Relaxed crystal structures

SrAlF5 (P21/c), relaxed in r2SCAN:
{"group": "P2_1/c", "cell": {"a": 8.93, "b": 7.446, "c": 13.425, "beta": 127.51}, "sites": [["Sr", "4e", 0.1752, 0.2183, 0.3595], ["Sr", "4e", 0.2642, 0.7202, 0.5395], ["Al", "4e", 0.2961, 0.206, 0.6641], ["Al", "4e", 0.3052, 0.6962, 0.3133], ["F", "4e", 0.0747, 0.2142, 0.6367], ["F", "4e", 0.1179, 0.7303, 0.1507], ["F", "4e", 0.1517, 0.5616, 0.3314], ["F", "4e", 0.2226, 0.611, 0.8489], ["F", "4e", 0.2295, 0.0511, 0.5428], ["F", "4e", 0.2392, 0.1111, 0.0604], ["F", "4e", 0.3704, 0.0122, 0.7757], ["F", "4e", 0.3978, 0.1628, 0.3023], ["F", "4e", 0.458, 0.6901, 0.7865], ["F", "4e", 0.4906, 0.6811, 0.4766]]}

SrAl2O4 (R-3m), relaxed in r2SCAN:
{"group": "R-3m", "cell": {"a": 13.524, "c": 8.138}, "sites": [["Sr", "9d", 0.5, 0, 0.5], ["Al", "18g", 0.2497, 0, 0.5], ["O", "18f", 0.3342, 0, 0], ["O", "18h", 0.1218, 0.8782, 0.5452]]}
